Relaxed structures from a DFT study of Ge at the coincidence interface of Mo(001) with TiN(001)

They can include metastable forms and reference structures, such as a clean host or a free molecule. Learned potentials proposed many of the starting structures, and made any amorphous part.

A slab (GeMo73N36Ti36), relaxed in r2SCAN with the first 26 atoms held:
146
Lattice="6.3013 6.3013 0 -6.3013 6.3013 0 0 0 35.49" pbc="T T F"
Ti 0.128 2.231 12.841
N -2.032 6.373 12.768
Ti 2.118 4.221 12.874
Ti 0.077 6.375 12.884
Ti -2.03 8.482 12.884
Ti 2.101 8.51 12.869
Ti 0.106 10.506 12.869
Ti -2.035 4.213 12.968
N -4.114 4.291 12.956
N 0.045 4.298 12.969
N 4.235 4.281 12.975
N 2.178 6.338 12.975
Ti -4.191 6.37 12.968
Ti 4.269 6.372 12.971
N 0.043 8.448 12.971
N -4.107 8.45 12.969
N 0.029 0.049 13.082
N -2.054 2.132 13.082
Mo -3.588 4.816 15.112
Mo -0.289 4.812 15.117
Mo 2.977 5.08 15.126
Mo -3.592 8.115 15.117
Mo -0.277 8.128 15.126
Mo -0.518 1.585 15.201
Mo 3.044 7.966 15.172
Mo -0.438 11.449 15.172
N 0.051 2.156 6.526
N -2.043 4.259 6.495
N 2.16 4.264 6.509
N -4.146 6.362 6.495
N 0.057 6.362 6.499
N 4.257 6.362 6.512
N -2.044 8.463 6.498
N 2.162 8.458 6.517
N 0.053 10.567 6.517
Ti 0.056 0.059 6.684
Ti -2.044 2.161 6.684
Ti 2.157 2.159 6.675
Ti -4.143 4.262 6.677
Ti 0.054 4.263 6.675
Ti 4.257 4.26 6.679
Ti -2.045 6.362 6.652
Ti 2.159 6.36 6.679
Ti 0.056 8.459 6.673
N -2.045 6.361 8.646
N 0.056 0.06 8.691
N -2.043 2.16 8.691
Ti 0.06 2.164 8.718
N 2.158 2.157 8.674
N -4.142 4.264 8.68
Ti -2.045 4.257 8.668
N 0.053 4.263 8.674
Ti 2.15 4.254 8.69
N 4.259 4.261 8.679
Ti -4.149 6.361 8.668
Ti 0.06 6.362 8.676
N 2.158 6.363 8.679
Ti 4.259 6.363 8.691
Ti -2.043 8.465 8.676
N 0.055 8.46 8.669
Ti 2.151 8.468 8.702
Ti 0.062 10.557 8.701
Ti 0.039 0.058 10.832
Ti -2.046 2.144 10.833
N 0.057 2.162 10.809
N -2.044 4.249 10.831
Ti -4.121 4.285 10.79
Ti 0.038 4.279 10.782
N 2.156 4.259 10.808
Ti 4.254 4.294 10.809
Ti -2.058 6.348 10.799
N -4.156 6.362 10.831
N 0.064 6.363 10.81
Ti 2.19 6.358 10.807
Ti -4.126 8.443 10.781
N -2.042 8.47 10.81
Ti 0.047 8.452 10.769
N 2.159 8.463 10.813
N 0.058 10.563 10.813
N 4.263 6.367 10.853
Mo 1.245 3.348 16.613
Mo -1.91 6.491 16.561
Mo 1.227 6.499 16.61
Mo -1.902 9.628 16.607
Mo 1.235 9.637 16.62
Mo -1.906 3.366 16.651
Mo -5.038 6.496 16.651
Mo 4.386 6.488 16.805
Mo -3.475 4.927 18.235
Mo -0.331 4.93 18.227
Mo 2.807 4.907 18.233
Mo -3.47 8.069 18.227
Mo -0.336 8.062 18.235
Mo 2.803 8.079 18.244
Mo -0.321 11.203 18.248
Mo -0.319 1.779 18.257
Mo 1.248 3.344 19.79
Mo -1.904 3.353 19.8
Mo -5.047 6.494 19.797
Mo -1.903 6.496 19.762
Mo 1.24 6.492 19.79
Mo -1.906 9.637 19.781
Mo 1.246 9.645 19.799
Mo 4.398 6.493 19.852
Mo -0.33 1.771 21.391
Mo -3.476 4.92 21.385
Mo -0.329 4.923 21.378
Mo 2.822 4.917 21.386
Mo -3.474 8.069 21.38
Mo -0.328 8.069 21.401
Mo 2.823 8.071 21.379
Mo -0.327 11.217 21.388
Mo 1.249 3.347 22.947
Mo -5.054 6.491 22.947
Mo -1.902 6.496 22.935
Mo -1.902 9.645 22.94
Mo -1.906 3.344 22.957
Mo 1.247 6.5 22.969
Mo 4.396 6.494 22.973
Mo 1.245 9.64 22.971
Mo -0.346 1.77 24.53
Mo -3.474 4.907 24.513
Mo -0.333 4.93 24.517
Mo 2.824 4.932 24.512
Mo -3.456 8.07 24.515
Mo 2.822 8.07 24.497
Mo -0.333 11.21 24.517
Mo -0.316 8.069 24.57
Mo 1.25 3.345 26.076
Mo -5.052 6.492 26.076
Mo -1.925 6.464 26.091
Mo 1.277 6.474 26.137
Mo -1.924 9.677 26.092
Mo 1.279 9.665 26.138
Mo -1.911 3.334 26.161
Mo 4.391 6.507 26.163
Ge -0.373 8.069 27.54
Mo 2.916 8.071 27.516
Mo -0.242 1.776 27.635
Mo 2.77 4.818 27.593
Mo -0.278 4.856 27.601
Mo -3.525 5.016 27.597
Mo -0.274 11.291 27.602
Mo -3.532 8.067 27.674
Mo 1.26 3.36 28.978
Mo -5.034 6.484 28.975

A slab (GeMo74N36Ti36), relaxed in r2SCAN with the first 26 atoms held:
147
Lattice="6.3013 6.3013 0 -6.3013 6.3013 0 0 0 35.49" pbc="T T F"
Ti 0.128 2.231 12.841
N -2.032 6.373 12.768
Ti 2.118 4.221 12.874
Ti 0.077 6.375 12.884
Ti -2.03 8.482 12.884
Ti 2.101 8.51 12.869
Ti 0.106 10.506 12.869
Ti -2.035 4.213 12.968
N -4.114 4.291 12.956
N 0.045 4.298 12.969
N 4.235 4.281 12.975
N 2.178 6.338 12.975
Ti -4.191 6.37 12.968
Ti 4.269 6.372 12.971
N 0.043 8.448 12.971
N -4.107 8.45 12.969
N 0.029 0.049 13.082
N -2.054 2.132 13.082
Mo -3.588 4.816 15.112
Mo -0.289 4.812 15.117
Mo 2.977 5.08 15.126
Mo -3.592 8.115 15.117
Mo -0.277 8.128 15.126
Mo -0.518 1.585 15.201
Mo 3.044 7.966 15.172
Mo -0.438 11.449 15.172
Ge 0.05 2.154 4.736
N -2.061 4.273 6.539
N -4.132 6.345 6.539
N 4.241 6.345 6.55
N 0.056 6.358 6.496
N -2.048 8.461 6.496
N 2.16 8.456 6.516
N 0.051 10.566 6.517
Ti -2.088 2.154 6.593
Ti 0.049 4.301 6.595
N 2.173 4.277 6.553
Ti -6.252 6.316 6.593
Ti -4.106 8.455 6.595
N 0.052 2.156 6.685
Ti -4.141 4.264 6.68
Ti 4.248 4.26 6.682
Ti -2.048 6.358 6.658
Ti 2.157 6.353 6.682
Ti 0.052 8.457 6.68
N -2.048 6.358 8.649
N 0.055 0.055 8.667
N -2.049 2.159 8.666
Ti 0.052 2.157 8.68
N 2.158 2.157 8.653
Ti -2.037 4.247 8.676
Ti 2.139 4.243 8.698
N -4.142 4.264 8.68
N 0.053 4.262 8.653
N 4.255 4.261 8.68
Ti -4.158 6.368 8.676
Ti 0.058 6.365 8.684
N 2.157 6.359 8.68
Ti 4.267 6.37 8.697
Ti -2.04 8.464 8.684
N 0.058 8.463 8.672
Ti 2.153 8.466 8.71
Ti 0.06 10.558 8.71
N 0.057 2.161 10.792
N -2.043 4.247 10.835
Ti -4.119 4.286 10.788
Ti 0.036 4.276 10.803
N 2.155 4.258 10.81
Ti 4.253 4.297 10.808
Ti -2.058 6.348 10.798
N -4.158 6.362 10.834
N 0.065 6.359 10.812
Ti 2.193 6.357 10.808
Ti -4.129 8.441 10.803
Ti 0.042 8.448 10.752
N -2.046 8.471 10.812
N 2.161 8.463 10.813
N 0.058 10.566 10.813
Ti 0.037 0.066 10.858
Ti -2.038 2.14 10.859
N 4.264 6.368 10.856
Mo 1.241 3.347 16.616
Mo -1.914 6.49 16.563
Mo 1.223 6.498 16.614
Mo -1.907 9.628 16.611
Mo 1.231 9.637 16.625
Mo -1.91 3.365 16.652
Mo -5.041 6.495 16.652
Mo 4.382 6.486 16.804
Mo -3.482 4.924 18.234
Mo -0.339 4.931 18.23
Mo 2.801 4.906 18.232
Mo -3.476 8.067 18.232
Mo -0.344 8.061 18.228
Mo 2.793 8.078 18.247
Mo -0.326 1.779 18.258
Mo -0.328 11.2 18.251
Mo 1.238 3.344 19.793
Mo -1.912 3.352 19.804
Mo -5.056 6.492 19.8
Mo -1.914 6.495 19.769
Mo 1.23 6.491 19.797
Mo -1.916 9.637 19.788
Mo 1.236 9.643 19.807
Mo 4.389 6.492 19.853
Mo -0.337 1.769 21.393
Mo -3.488 4.918 21.382
Mo -0.338 4.92 21.38
Mo 2.81 4.916 21.384
Mo -3.487 8.068 21.384
Mo -0.342 8.067 21.375
Mo 2.813 8.069 21.384
Mo -0.337 11.217 21.391
Mo 1.237 3.345 22.943
Mo -5.065 6.492 22.945
Mo -1.915 3.342 22.96
Mo -1.913 6.492 22.95
Mo 1.238 6.496 22.977
Mo 4.387 6.492 22.975
Mo -1.913 9.644 22.954
Mo 1.237 9.641 22.98
Mo -0.359 1.769 24.528
Mo -3.486 4.903 24.528
Mo -0.343 4.936 24.527
Mo 2.813 4.931 24.525
Mo -3.466 8.067 24.529
Mo -0.33 8.067 24.511
Mo 2.801 8.069 24.512
Mo -0.341 11.203 24.528
Mo -1.936 3.334 26.143
Mo 1.237 3.354 26.066
Mo -5.065 6.481 26.066
Mo -1.895 6.502 26.14
Mo 4.364 6.502 26.144
Mo -1.892 9.633 26.137
Mo 1.235 6.511 26.177
Mo 1.237 9.626 26.178
Mo -0.469 8.067 27.526
Mo 2.929 8.068 27.524
Mo -0.249 1.771 27.649
Mo -0.272 4.828 27.593
Mo 2.741 4.816 27.595
Mo -3.557 5.012 27.595
Mo -3.575 8.067 27.648
Mo -0.271 11.316 27.596
Mo 1.234 3.359 28.992
Mo -5.064 6.479 28.99
